Relaxed point defects in InGaS3 (Cmc21)

Each is one defect in a periodic cell, named by the atoms that it adds and removes. Nearby atoms may have rearranged, and its site needn't be the most stable one. Unless it was free, the lattice is the bulk crystal's, which may come from another functional.

One interstitial In atom (Ga10In11S30, charge +2, atomic moments summing to 0.7 μB), relaxed in r2SCAN+rVV10:
51
Lattice="7.527 0 -6.1573 5.6452 9.6182 0 5.6452 -9.6182 6.1573" pbc="T T T"
S 9.46 4.216 -4.629
S 7.547 1.208 -4.452
S 9.36 -1.866 -4.371
S 11.322 1.198 -4.382
S 11.297 7.655 -4.344
Ga 5.649 2.114 -3.503
Ga 9.415 2.169 -3.49
Ga 13.157 2.242 -3.471
In 9.422 6.439 -3.184
In 13.183 6.4 -3.187
S 9.429 -4.218 -1.649
S 7.573 5.404 -1.561
S 11.315 5.437 -1.589
S 13.067 -4.226 -1.52
S 3.798 -1.206 -1.355
S 7.531 -1.183 -1.374
S 16.942 2.15 -1.352
S 15.081 -1.352 -1.295
S 11.28 -1.151 -1.309
S 5.668 1.906 -1.276
S 9.412 1.979 -1.26
S 13.197 1.983 -1.258
Ga 9.386 -2.179 -0.535
Ga 5.681 -2.155 -0.411
Ga 13.072 -2.214 -0.36
Ga 7.623 7.431 -0.406
In 7.506 3.245 -0.17
In 11.294 3.28 -0.205
In 3.773 3.08 -0.077
In 13.241 -6.397 -0.015
In 9.387 -6.346 -0.045
S 9.432 4.513 1.332
S 7.477 -5.444 1.518
S 11.308 -5.445 1.537
S 5.666 4.223 1.475
S 9.381 -2.329 1.725
S 15.053 1.209 1.684
S 13.116 -1.971 1.849
S 5.743 -1.909 1.821
S 7.641 1.398 1.811
S 11.167 1.36 1.79
Ga 9.424 2.714 2.629
Ga 7.551 -7.473 2.665
In 3.76 -3.003 2.944
In 11.336 -3.378 3.045
In 7.419 -3.39 3.076
In 9.404 -0.181 3.216
S 9.382 -4.355 4.597
S 11.235 -1.352 4.838
S 7.501 -7.705 4.88
Ga 9.4 -2.396 5.811

S in place of one Ga atom (Ga9In10S31, charge +3), relaxed in r2SCAN+rVV10:
50
Lattice="7.527 0 -6.1573 5.6452 9.6182 0 5.6452 -9.6182 6.1573" pbc="T T T"
S 9.419 4.223 -4.621
S 7.564 1.214 -4.396
S 11.289 1.222 -4.41
S 11.323 7.685 -4.3
Ga 13.164 2.141 -3.452
Ga 5.68 2.161 -3.482
Ga 9.427 2.177 -3.465
In 9.382 6.383 -3.329
In 13.032 6.244 -3.043
S 9.38 -4.205 -1.581
S 13.261 -4.214 -1.492
S 11.081 5.424 -1.532
S 7.467 -1.268 -1.396
S 11.26 -1.247 -1.419
S 7.481 5.563 -1.415
S 15.083 -1.181 -1.324
S 5.673 2.004 -1.251
S 3.498 -1.161 -1.202
S 16.971 1.937 -1.23
S 9.418 2.01 -1.239
S 13.159 1.977 -1.232
S 7.494 7.474 -0.456
Ga 9.391 -2.153 -0.419
Ga 13.168 -2.14 -0.416
Ga 5.668 -2.252 -0.333
Ga 16.866 -2.221 -0.348
In 9.419 -6.471 -0.062
In 13.208 -6.461 -0.068
In 3.802 3.211 -0.048
In 11.305 3.175 -0.007
In 7.552 3.064 0.059
S 11.336 -5.418 1.51
S 7.564 -5.345 1.502
S 1.861 -2.053 1.519
S 5.665 4.203 1.559
S 9.419 4.2 1.571
S 9.43 -8.395 1.778
S 5.578 -1.952 1.849
S 9.39 -1.884 1.809
S 13.134 -1.925 1.834
S 7.537 1.167 1.819
S 11.331 1.222 1.785
Ga 7.557 -7.381 2.669
Ga 9.437 2.145 2.708
In 11.227 -3.262 2.818
In 7.535 -3.174 2.999
In 3.863 -3.363 3.115
S 9.506 -4.151 4.591
S 7.581 -7.58 4.889
S 11.516 -1.13 4.969

S in place of one Ga atom (Ga9In10S31, charge +1), relaxed in r2SCAN+rVV10:
50
Lattice="7.527 0 -6.1573 5.6452 9.6182 0 5.6452 -9.6182 6.1573" pbc="T T T"
S 9.492 4.239 -4.751
S 7.543 1.294 -4.408
S 11.331 1.287 -4.414
S 9.397 -1.672 -4.255
S 11.242 7.642 -4.219
Ga 5.635 2.234 -3.516
Ga 9.433 2.273 -3.499
Ga 13.199 2.293 -3.532
In 9.307 6.298 -3.153
In 13.13 6.373 -3.068
S 7.497 4.957 -2.027
S 9.389 -4.185 -1.555
S 13.204 -4.202 -1.516
S 11.218 5.4 -1.518
S 7.479 -1.247 -1.265
S 11.287 -1.225 -1.303
S 15.127 -1.23 -1.263
S 5.613 1.893 -1.302
S 9.456 1.952 -1.287
S 13.161 2.024 -1.314
S 16.962 1.965 -1.328
S 3.472 -1.321 -1.048
Ga 13.195 -2.169 -0.358
Ga 5.635 -2.268 -0.301
Ga 16.9 -2.298 -0.27
Ga 9.415 -2.172 -0.332
In 7.529 3.187 -0.174
In 9.41 -6.483 -0.115
In 13.185 -6.428 -0.096
In 3.783 3.157 -0.119
In 11.289 3.217 -0.058
S 7.517 7.285 -0.039
S 11.223 -5.404 1.395
S 7.54 -5.345 1.506
S 5.7 4.326 1.463
S 9.377 4.321 1.491
S 9.402 -8.392 1.728
S 7.527 1.292 1.701
S 11.282 1.286 1.721
S 9.462 -1.959 1.903
S 5.634 -1.939 1.887
S 13.158 -1.917 1.862
Ga 7.535 -7.386 2.634
Ga 9.395 2.267 2.623
In 11.34 -3.329 2.976
In 7.548 -3.207 3.039
In 3.79 -3.231 3.09
S 9.443 -4.217 4.621
S 7.523 -7.644 4.844
S 11.566 -1.352 5.146

S in place of one Ga atom (Ga9In10S31, charge +2, atomic moments summing to 0.7 μB), relaxed in r2SCAN+rVV10:
50
Lattice="7.527 0 -6.1573 5.6452 9.6182 0 5.6452 -9.6182 6.1573" pbc="T T T"
S 9.443 4.219 -4.672
S 9.397 -1.76 -4.36
S 7.546 1.242 -4.412
S 11.321 1.265 -4.426
S 11.276 7.661 -4.243
Ga 5.64 2.173 -3.509
Ga 9.43 2.203 -3.489
Ga 13.195 2.24 -3.508
In 9.338 6.336 -3.208
In 13.097 6.319 -3.063
S 7.497 5.132 -1.824
S 9.39 -4.194 -1.565
S 13.23 -4.208 -1.499
S 11.172 5.412 -1.518
S 11.275 -1.236 -1.353
S 7.478 -1.254 -1.313
S 15.108 -1.204 -1.29
S 5.615 1.901 -1.287
S 9.457 1.935 -1.273
S 13.16 2.015 -1.288
S 16.959 1.967 -1.295
S 3.487 -1.234 -1.104
Ga 9.408 -2.161 -0.364
Ga 13.183 -2.151 -0.381
Ga 5.648 -2.253 -0.31
Ga 16.882 -2.248 -0.294
S 7.502 7.42 -0.182
In 9.41 -6.471 -0.093
In 13.192 -6.448 -0.088
In 7.537 3.088 -0.123
In 3.795 3.198 -0.087
In 11.293 3.207 -0.041
S 11.281 -5.421 1.465
S 7.555 -5.345 1.505
S 5.699 4.28 1.479
S 9.381 4.279 1.496
S 9.4 -8.399 1.728
S 11.296 1.267 1.745
S 7.535 1.235 1.751
S 5.614 -1.947 1.878
S 9.437 -1.935 1.87
S 13.148 -1.921 1.851
Ga 7.539 -7.386 2.646
Ga 9.408 2.234 2.648
In 11.298 -3.304 2.922
In 7.546 -3.195 3.029
In 3.822 -3.294 3.095
S 9.469 -4.184 4.63
S 7.554 -7.614 4.864
S 11.541 -1.227 5.081

S in place of one In atom (Ga10In9S31, charge +1), loosely relaxed in r2SCAN+rVV10:
50
Lattice="7.527 0 -6.1573 5.6452 9.6182 0 5.6452 -9.6182 6.1573" pbc="T T T"
S 9.385 4.256 -4.672
S 7.529 1.342 -4.574
S 11.326 1.263 -4.418
S 9.401 -1.97 -4.325
S 11.28 7.654 -4.326
Ga 13.203 2.219 -3.456
Ga 5.614 2.292 -3.488
Ga 9.463 2.276 -3.517
In 9.392 6.431 -3.125
In 13.158 6.432 -3.132
S 9.391 -4.259 -1.554
S 11.274 5.372 -1.55
S 13.153 -4.321 -1.542
S 7.521 5.357 -1.543
S 11.301 -1.271 -1.307
S 15.039 -1.272 -1.298
S 3.747 -1.239 -1.301
S 7.526 -1.243 -1.313
S 9.389 1.941 -1.309
S 5.633 1.974 -1.277
S 13.242 1.976 -1.231
S 17.095 1.979 -1.17
Ga 13.162 -2.28 -0.381
Ga 5.637 -2.21 -0.396
Ga 9.407 -2.223 -0.397
Ga 7.522 7.386 -0.386
S 13.176 -6.581 -0.114
In 7.542 3.188 -0.052
In 11.291 3.177 -0.108
In 9.408 -6.338 0.016
In 3.785 3.26 -0.014
S 11.336 -5.363 1.491
S 5.684 4.241 1.548
S 9.438 4.236 1.522
S 7.491 -5.357 1.551
S 11.296 1.218 1.739
S 9.371 -8.342 1.829
S 5.632 -1.964 1.824
S 9.395 -1.994 1.824
S 13.169 -1.962 1.829
S 7.585 1.236 1.837
Ga 7.455 -7.368 2.682
Ga 9.473 2.232 2.681
In 3.762 -3.195 3.026
In 7.5 -3.185 3.034
In 11.29 -3.184 3.022
S 9.401 -4.265 4.605
S 11.279 -1.268 4.852
S 7.37 -7.642 4.98
Ga 9.399 -2.236 5.774

Ga in place of one S atom (Ga11In10S29, charge +1), loosely relaxed in r2SCAN+rVV10:
50
Lattice="7.527 0 -6.1573 5.6452 9.6182 0 5.6452 -9.6182 6.1573" pbc="T T T"
S 9.385 4.035 -4.537
S 9.206 -1.834 -4.406
S 11.247 7.545 -4.397
Ga 7.677 0.415 -3.483
Ga 5.559 1.731 -3.491
Ga 13.285 2.234 -3.458
Ga 9.623 1.901 -3.421
In 9.342 6.321 -3.182
In 13.124 6.281 -3.166
S 9.405 -4.134 -1.559
S 13.131 -4.088 -1.635
S 3.666 -1.161 -1.457
S 7.52 -1.088 -1.476
S 7.497 5.41 -1.52
S 11.271 5.498 -1.515
S 15.056 -1.159 -1.389
S 11.297 -1.099 -1.423
S 5.637 2.015 -1.223
S 17.016 2.041 -1.182
S 9.576 2.104 -1.165
S 13.213 2.108 -1.236
Ga 9.451 -2.083 -0.493
Ga 13.168 -2.079 -0.464
Ga 5.533 -2.035 -0.504
Ga 7.441 7.503 -0.497
In 13.199 -6.107 -0.175
In 7.59 3.194 -0.083
In 9.457 -6.419 0.014
In 3.768 3.188 -0.024
In 11.371 3.35 0.052
S 5.683 4.238 1.503
S 11.395 -5.662 1.629
S 7.603 -5.356 1.621
S 9.406 4.347 1.593
S 9.441 -1.974 1.732
S 5.624 -1.866 1.718
S 14.859 1.138 1.737
S 3.993 1.173 1.742
S 13.102 -2.105 1.763
S 7.63 1.291 1.788
S 11.277 1.316 1.802
Ga 9.444 2.293 2.742
Ga 7.488 -7.423 2.771
In 7.509 -3.091 2.927
In 3.694 -3.041 2.928
In 11.236 -3.373 2.971
S 9.328 -4.25 4.579
S 11.214 -1.237 4.698
S 7.458 -7.63 5.013
Ga 9.379 -2.205 5.679

Ga in place of one S atom (Ga11In10S29, charge +3), loosely relaxed in r2SCAN+rVV10:
50
Lattice="7.527 0 -6.1573 5.6452 9.6182 0 5.6452 -9.6182 6.1573" pbc="T T T"
S 9.392 4.284 -4.578
S 7.537 1.28 -4.425
S 11.356 7.78 -4.396
S 9.368 -1.835 -4.271
Ga 9.468 2.162 -3.577
Ga 13.181 2.198 -3.459
Ga 5.757 2.413 -3.55
In 9.506 6.556 -3.322
In 13.152 6.441 -3.21
S 9.32 -4.173 -1.565
S 13.155 -4.229 -1.612
S 11.221 5.401 -1.616
S 9.693 1.8 -1.385
S 3.613 -1.387 -1.344
S 11.294 -1.221 -1.324
S 15.027 -1.21 -1.336
S 16.953 2.051 -1.289
S 6.089 2.845 -1.288
S 7.403 -1.235 -1.227
S 13.178 2.014 -1.239
Ga 5.469 -2.299 -0.358
Ga 9.458 -2.201 -0.402
Ga 13.163 -2.217 -0.428
In 7.583 1.097 -0.423
Ga 7.435 7.255 -0.317
In 9.425 -6.385 -0.06
In 13.221 -6.368 -0.134
In 11.317 3.295 -0.043
In 3.756 3.357 -0.039
Ga 7.314 4.768 -0.014
S 11.335 -5.219 1.439
S 9.238 4.249 1.372
S 7.541 -5.297 1.506
S 3.869 1.308 1.576
S 5.652 4.288 1.599
S 5.552 -1.953 1.816
S 13.164 -1.954 1.807
S 9.29 -1.822 1.777
S 11.323 1.356 1.755
S 9.511 -8.263 1.868
S 7.54 1.028 2.03
Ga 9.42 2.271 2.645
Ga 7.573 -7.302 2.696
In 11.153 -3.031 2.844
In 3.696 -3.178 3.021
In 7.466 -3.151 3.002
S 9.449 -4.184 4.561
S 11.344 -1.305 4.776
S 7.622 -7.59 4.91
Ga 9.399 -2.147 5.694

Ga in place of one S atom (Ga11In10S29, charge +5), loosely relaxed in r2SCAN+rVV10:
50
Lattice="7.527 0 -6.1573 5.6452 9.6182 0 5.6452 -9.6182 6.1573" pbc="T T T"
S 9.48 4.258 -4.686
S 7.568 1.247 -4.424
S 13.028 4.186 -4.413
S 11.381 7.804 -4.363
Ga 9.477 2.196 -3.608
Ga 13.158 2.002 -3.466
In 9.492 6.514 -3.406
In 11.35 -3.155 -2.967
In 12.953 6.386 -3.03
S 9.283 -4.116 -1.617
S 13.219 -4.206 -1.528
S 3.808 -1.057 -1.497
S 10.999 5.462 -1.511
S 9.699 1.81 -1.425
S 6.074 2.941 -1.37
S 11.281 -1.195 -1.294
S 15.014 -1.172 -1.312
S 13.218 1.921 -1.251
S 16.964 1.989 -1.271
S 7.409 -1.207 -1.242
In 7.54 1.198 -0.522
Ga 7.474 8.333 -0.55
Ga 9.424 -2.154 -0.381
Ga 13.185 -2.17 -0.364
Ga 5.431 -2.179 -0.312
In 3.797 3.214 -0.184
In 9.433 -6.416 -0.088
In 13.224 -6.412 -0.132
In 11.373 3.19 -0.115
Ga 7.449 4.864 0.995
S 11.329 -5.278 1.372
S 1.821 -2.515 1.397
S 7.525 -5.333 1.469
S 3.825 1.215 1.532
S 9.451 4.199 1.59
S 11.342 1.25 1.678
S 9.502 -8.326 1.797
S 9.289 -1.845 1.803
S 13.128 -1.972 1.891
S 5.537 -1.893 1.864
S 7.556 0.998 1.93
Ga 7.571 -7.377 2.615
Ga 11.367 -7.271 2.581
Ga 9.476 2.082 2.674
In 11.113 -3.161 2.81
In 7.474 -3.163 3.015
S 9.48 -4.135 4.585
S 11.173 -1.08 4.628
S 7.587 -7.652 4.847
Ga 9.384 -2.095 5.719

Ga in place of one S atom (Ga11In10S29, charge -1), relaxed in r2SCAN+rVV10:
50
Lattice="7.527 0 -6.1573 5.6452 9.6182 0 5.6452 -9.6182 6.1573" pbc="T T T"
S 9.465 4.206 -4.687
S 7.571 1.212 -4.404
S 11.326 1.2 -4.392
S 9.416 -1.995 -4.279
S 11.385 7.736 -4.3
Ga 5.687 2.188 -3.506
Ga 9.441 2.207 -3.511
Ga 13.179 2.189 -3.471
In 13.174 6.408 -3.127
In 9.485 6.56 -2.999
S 13.168 -4.276 -1.657
S 9.401 -4.234 -1.513
S 11.276 5.427 -1.513
S 11.238 -1.205 -1.44
S 15.077 -1.194 -1.422
S 7.488 5.346 -1.358
S 7.505 -1.217 -1.342
S 16.974 1.94 -1.283
S 5.665 2.003 -1.274
S 9.415 2.004 -1.28
S 13.201 1.979 -1.251
S 3.735 -1.14 -1.165
Ga 13.157 -2.149 -0.548
Ga 9.412 -2.155 -0.417
Ga 5.641 -2.135 -0.367
Ga 16.888 -2.118 -0.348
Ga 7.499 7.379 -0.335
In 9.476 -6.438 -0.073
In 13.201 -6.41 -0.067
In 3.777 3.181 -0.067
In 11.3 3.195 -0.088
In 7.541 3.251 -0.024
S 7.569 -5.413 1.498
S 11.313 -5.418 1.49
S 5.635 4.225 1.594
S 9.47 4.168 1.566
Ga 13.144 -2.538 1.745
S 7.525 1.237 1.729
S 11.338 1.18 1.721
S 9.431 -8.44 1.754
S 5.616 -2.003 1.845
S 9.233 -1.861 1.778
Ga 7.557 -7.436 2.644
Ga 9.44 2.119 2.66
In 3.74 -3.268 3.001
In 7.508 -3.248 2.983
In 11.134 -2.956 3.154
S 9.39 -4.168 4.628
S 7.543 -7.634 4.854
S 11.28 -1.111 5.009

Ga in place of one S atom (Ga11In10S29, charge -3), relaxed in r2SCAN+rVV10:
50
Lattice="7.527 0 -6.1573 5.6452 9.6182 0 5.6452 -9.6182 6.1573" pbc="T T T"
S 9.475 4.118 -4.718
S 7.551 1.178 -4.414
S 11.197 7.588 -4.294
S 9.364 -1.875 -4.189
Ga 5.641 2.163 -3.553
Ga 13.196 2.256 -3.551
Ga 9.476 2.139 -3.531
In 13.128 6.389 -3.146
In 9.238 6.475 -3.102
S 9.404 -4.263 -1.557
Ga 7.494 5.314 -1.602
S 13.124 -4.236 -1.506
S 11.384 5.373 -1.47
S 11.26 -1.258 -1.356
S 15.052 -1.242 -1.382
S 5.538 1.81 -1.357
S 16.964 1.938 -1.382
S 7.508 -1.258 -1.273
S 9.571 1.802 -1.328
S 13.216 1.997 -1.326
S 3.745 -1.139 -1.133
Ga 5.59 -2.199 -0.381
Ga 9.403 -2.234 -0.4
Ga 13.166 -2.149 -0.412
In 7.555 3.103 -0.366
Ga 7.466 7.309 -0.275
In 13.202 -6.465 -0.09
In 9.476 -6.449 -0.127
In 3.767 3.16 -0.115
In 11.322 3.24 -0.105
S 11.295 -5.468 1.409
S 7.588 -5.431 1.539
S 5.627 4.261 1.524
S 9.483 4.276 1.526
S 7.547 1.308 1.627
S 13.144 -1.689 1.718
S 3.846 1.169 1.717
S 11.29 1.246 1.653
S 15.07 1.172 1.652
S 9.417 -2.067 1.823
S 5.677 -2.035 1.856
Ga 7.553 -7.489 2.602
Ga 9.428 2.253 2.582
In 3.731 -3.21 2.997
In 7.525 -3.293 3.057
In 11.391 -3.125 3.068
S 9.259 -4.249 4.701
S 7.514 -7.709 4.808
S 11.223 -1.107 5.014
Ga 9.388 -2.188 5.778

Ga in place of one S atom (Ga11In10S29, charge +2, atomic moments summing to 0.6 μB), loosely relaxed in r2SCAN+rVV10:
50
Lattice="7.527 0 -6.1573 5.6452 9.6182 0 5.6452 -9.6182 6.1573" pbc="T T T"
S 9.376 4.271 -4.635
S 7.526 1.255 -4.408
S 11.234 7.673 -4.339
S 9.353 -1.814 -4.209
Ga 9.447 2.184 -3.592
Ga 13.183 2.212 -3.475
In 13.115 6.436 -3.206
In 9.276 6.496 -3.225
S 9.316 -4.188 -1.566
S 13.174 -4.223 -1.618
S 11.216 5.401 -1.597
S 11.284 -1.23 -1.355
S 15.066 -1.22 -1.364
S 9.686 1.826 -1.401
S 3.61 -1.332 -1.279
S 13.178 2.022 -1.254
S 16.955 2.021 -1.327
S 6.08 2.839 -1.3
S 7.425 -1.255 -1.198
Ga 13.175 -2.179 -0.461
Ga 5.463 -2.294 -0.354
Ga 9.489 -2.232 -0.372
In 7.582 1.095 -0.447
Ga 7.424 7.321 -0.255
In 13.212 -6.387 -0.158
In 9.442 -6.394 -0.081
Ga 7.291 4.813 -0.079
In 3.738 3.345 -0.049
In 11.323 3.333 -0.05
S 11.347 -5.235 1.38
S 9.221 4.264 1.358
S 7.556 -5.301 1.509
S 3.86 1.307 1.591
S 5.658 4.289 1.591
S 13.168 -1.754 1.721
S 11.313 1.379 1.715
S 5.575 -1.984 1.824
S 9.407 -1.896 1.814
S 9.517 -8.269 1.859
S 7.539 1.028 2.008
Ga 11.401 -7.191 2.591
Ga 9.413 2.283 2.618
Ga 7.572 -7.31 2.678
In 11.361 -3.064 2.932
In 3.697 -3.199 3.016
In 7.528 -3.159 3.002
S 9.483 -4.203 4.577
S 7.61 -7.622 4.882
S 11.324 -1.254 4.87
Ga 9.398 -2.18 5.741

Ga in place of one S atom (Ga11In10S29, charge +4, atomic moments summing to 0.6 μB), loosely relaxed in r2SCAN+rVV10:
50
Lattice="7.527 0 -6.1573 5.6452 9.6182 0 5.6452 -9.6182 6.1573" pbc="T T T"
S 9.439 4.265 -4.632
S 7.581 1.224 -4.44
S 11.389 7.771 -4.348
Ga 9.466 2.192 -3.564
Ga 13.175 2.111 -3.478
In 9.484 6.528 -3.354
In 13.007 6.29 -3.1
In 11.342 -3.236 -3.016
S 9.293 -4.149 -1.594
S 13.23 -4.219 -1.531
S 3.785 -1.082 -1.464
S 11.056 5.468 -1.527
S 9.677 1.827 -1.375
S 5.993 2.805 -1.401
S 7.432 -1.215 -1.264
S 11.285 -1.234 -1.331
S 15.012 -1.176 -1.295
S 13.155 2.013 -1.257
S 16.952 2.012 -1.274
In 7.526 1.169 -0.475
Ga 9.431 -2.18 -0.397
Ga 13.171 -2.19 -0.374
Ga 7.471 8.334 -0.434
Ga 5.475 -2.173 -0.327
In 9.408 -6.417 -0.089
In 13.217 -6.413 -0.115
In 3.802 3.256 -0.097
In 11.318 3.266 -0.023
Ga 7.492 4.998 0.4
S 11.318 -5.326 1.411
S 7.549 -5.323 1.513
S 1.843 -2.45 1.497
S 3.826 1.244 1.585
S 5.637 4.206 1.62
S 9.392 4.235 1.563
S 11.327 1.28 1.715
S 9.453 -8.361 1.763
S 9.32 -1.861 1.794
S 13.118 -1.989 1.884
S 5.548 -1.911 1.857
S 7.547 0.994 1.982
Ga 7.565 -7.371 2.647
Ga 11.338 -7.366 2.566
Ga 9.444 2.162 2.665
In 11.129 -3.189 2.843
In 7.487 -3.143 3.018
S 9.482 -4.134 4.609
S 11.202 -1.1 4.651
S 7.605 -7.623 4.879
Ga 9.392 -2.092 5.733

Ga in place of one S atom (Ga11In10S29, charge -2, atomic moments summing to 0.6 μB), relaxed in r2SCAN+rVV10:
50
Lattice="7.527 0 -6.1573 5.6452 9.6182 0 5.6452 -9.6182 6.1573" pbc="T T T"
S 9.462 4.163 -4.686
S 7.549 1.205 -4.417
S 11.2 7.584 -4.32
S 9.351 -1.849 -4.175
Ga 9.472 2.145 -3.523
Ga 5.646 2.176 -3.527
Ga 13.197 2.251 -3.532
In 9.219 6.463 -3.165
In 13.117 6.379 -3.143
S 9.398 -4.264 -1.556
S 13.162 -4.242 -1.524
Ga 7.488 5.278 -1.498
S 11.283 5.348 -1.518
S 11.264 -1.262 -1.369
S 15.067 -1.258 -1.405
S 7.479 -1.282 -1.285
S 5.525 1.776 -1.339
S 9.573 1.764 -1.327
S 13.216 1.995 -1.31
S 16.963 1.961 -1.331
S 3.7 -1.239 -1.208
Ga 13.169 -2.157 -0.457
Ga 5.574 -2.24 -0.39
Ga 9.397 -2.228 -0.416
In 7.556 3.007 -0.339
Ga 7.425 7.306 -0.231
In 9.466 -6.423 -0.099
In 13.199 -6.441 -0.074
In 3.789 3.192 -0.098
In 11.308 3.218 -0.101
S 7.57 -5.41 1.524
S 11.311 -5.42 1.474
S 5.641 4.257 1.533
S 9.468 4.264 1.526
S 13.171 -1.691 1.687
S 3.837 1.198 1.7
S 15.069 1.21 1.669
S 7.552 1.28 1.667
S 11.288 1.25 1.694
S 5.663 -2.036 1.837
S 9.426 -2.037 1.806
Ga 7.546 -7.457 2.622
Ga 9.424 2.257 2.62
In 7.548 -3.285 3.03
In 3.727 -3.215 2.982
In 11.428 -3.05 3.016
S 9.405 -4.248 4.64
S 7.532 -7.659 4.832
S 11.242 -1.131 4.957
Ga 9.398 -2.196 5.757

Ga in place of one In atom (Ga11In9S30, charge -2), relaxed in r2SCAN+rVV10:
50
Lattice="7.527 0 -6.1573 5.6452 9.6182 0 5.6452 -9.6182 6.1573" pbc="T T T"
S 9.424 4.264 -4.556
S 9.402 -1.978 -4.351
S 11.297 1.259 -4.381
S 7.569 1.136 -4.291
S 11.286 7.671 -4.327
Ga 5.727 2.238 -3.501
Ga 9.382 2.236 -3.475
Ga 13.171 2.242 -3.482
In 9.421 6.369 -3.139
In 13.158 6.423 -3.141
S 13.072 -4.291 -1.588
S 9.357 -4.208 -1.526
S 7.515 5.356 -1.539
S 11.31 5.404 -1.482
S 7.517 -1.192 -1.353
S 15.001 -1.256 -1.302
S 3.744 -1.249 -1.33
S 11.259 -1.208 -1.257
S 16.968 1.924 -1.299
S 5.624 2.04 -1.268
S 9.444 2.005 -1.252
S 13.233 2.029 -1.263
Ga 13.121 -2.297 -0.395
Ga 5.647 -2.168 -0.407
Ga 9.367 -2.181 -0.384
Ga 7.519 7.389 -0.412
Ga 13.216 -6.511 -0.077
In 9.542 -6.389 -0.061
In 3.68 3.198 -0.055
In 7.538 3.208 -0.065
In 11.336 3.209 -0.042
S 5.626 4.264 1.536
S 9.426 4.253 1.523
S 7.598 -5.394 1.551
S 11.349 -5.337 1.571
S 9.497 -8.368 1.702
S 7.52 1.27 1.732
S 11.328 1.254 1.742
S 9.331 -1.981 1.834
S 13.153 -2.015 1.824
S 5.649 -1.926 1.792
Ga 7.604 -7.442 2.673
Ga 9.427 2.213 2.678
In 3.774 -3.163 3.031
In 11.222 -3.24 3.012
In 7.44 -3.242 3.056
S 9.33 -4.229 4.681
S 11.27 -1.269 4.829
S 7.556 -7.721 4.856
Ga 9.369 -2.194 5.771

Ga in place of one In atom (Ga11In9S30, charge -1, atomic moments summing to 0.7 μB), loosely relaxed in r2SCAN+rVV10:
50
Lattice="7.527 0 -6.1573 5.6452 9.6182 0 5.6452 -9.6182 6.1573" pbc="T T T"
S 9.379 4.256 -4.64
S 7.545 1.256 -4.436
S 11.301 1.261 -4.39
S 9.406 -1.991 -4.341
S 11.28 7.653 -4.33
Ga 5.69 2.248 -3.496
Ga 9.394 2.244 -3.499
Ga 13.182 2.227 -3.471
In 9.404 6.374 -3.147
In 13.16 6.417 -3.144
S 13.132 -4.316 -1.54
S 9.369 -4.225 -1.533
S 7.514 5.357 -1.545
S 11.295 5.385 -1.523
S 3.748 -1.255 -1.325
S 15.015 -1.276 -1.299
S 7.516 -1.219 -1.343
S 11.284 -1.247 -1.279
S 5.639 2.013 -1.269
S 9.427 1.996 -1.277
S 13.222 2.006 -1.252
S 17.018 2.008 -1.237
Ga 13.145 -2.294 -0.379
Ga 5.641 -2.192 -0.4
Ga 9.381 -2.193 -0.389
Ga 7.517 7.389 -0.405
Ga 13.195 -6.478 -0.068
In 3.724 3.207 -0.055
In 7.541 3.205 -0.055
In 11.322 3.203 -0.053
In 9.485 -6.386 -0.045
S 11.361 -5.356 1.514
S 5.639 4.248 1.536
S 9.432 4.247 1.528
S 7.566 -5.388 1.552
S 9.444 -8.354 1.757
S 5.639 -1.962 1.815
S 9.361 -1.989 1.832
S 13.156 -1.991 1.833
S 7.545 1.265 1.768
S 11.307 1.25 1.764
Ga 7.55 -7.416 2.701
Ga 9.435 2.228 2.705
In 3.77 -3.201 3.041
In 7.472 -3.239 3.049
In 11.249 -3.233 3.004
S 9.377 -4.243 4.642
S 11.279 -1.263 4.831
S 7.475 -7.623 4.916
Ga 9.39 -2.208 5.767

In in place of one S atom (Ga10In11S29, charge +1), relaxed in r2SCAN+rVV10:
50
Lattice="7.527 0 -6.1573 5.6452 9.6182 0 5.6452 -9.6182 6.1573" pbc="T T T"
In 7.61 0.343 -4.585
S 9.402 4.145 -4.606
S 9.312 -1.991 -4.309
S 11.275 7.514 -4.302
Ga 5.531 1.665 -3.576
Ga 9.53 1.93 -3.624
Ga 13.258 2.205 -3.502
In 9.344 6.336 -3.106
In 13.155 6.251 -3.042
S 13.186 -4.043 -1.578
S 9.455 -4.207 -1.477
S 11.236 5.405 -1.488
S 7.412 5.451 -1.532
S 7.517 -1.238 -1.35
S 3.723 -1.216 -1.349
S 11.266 -1.135 -1.349
S 15.069 -1.125 -1.307
S 5.609 1.984 -1.313
S 9.455 2.019 -1.337
S 13.172 2.04 -1.28
S 16.997 2.078 -1.221
Ga 5.606 -2.141 -0.403
Ga 9.424 -2.131 -0.397
Ga 13.157 -2.017 -0.385
Ga 7.498 7.469 -0.407
In 13.205 -6.078 -0.204
In 7.548 3.116 -0.139
In 9.384 -6.458 -0.012
In 3.812 3.225 -0.047
In 11.285 3.224 -0.035
S 5.706 4.233 1.511
S 9.388 4.29 1.537
S 11.374 -5.707 1.565
S 7.547 -5.339 1.578
S 14.77 1.129 1.71
S 3.978 1.182 1.671
S 9.506 -1.975 1.845
S 5.629 -1.907 1.815
S 7.6 1.235 1.753
S 11.238 1.281 1.769
S 13.09 -2.06 1.857
Ga 7.435 -7.38 2.711
Ga 9.403 2.263 2.694
In 11.264 -3.553 2.806
In 3.751 -3.144 3.016
In 7.547 -3.091 2.979
S 9.438 -4.135 4.595
S 7.476 -7.543 4.956
S 11.272 -0.852 5.312
Ga 9.393 -2.138 5.767
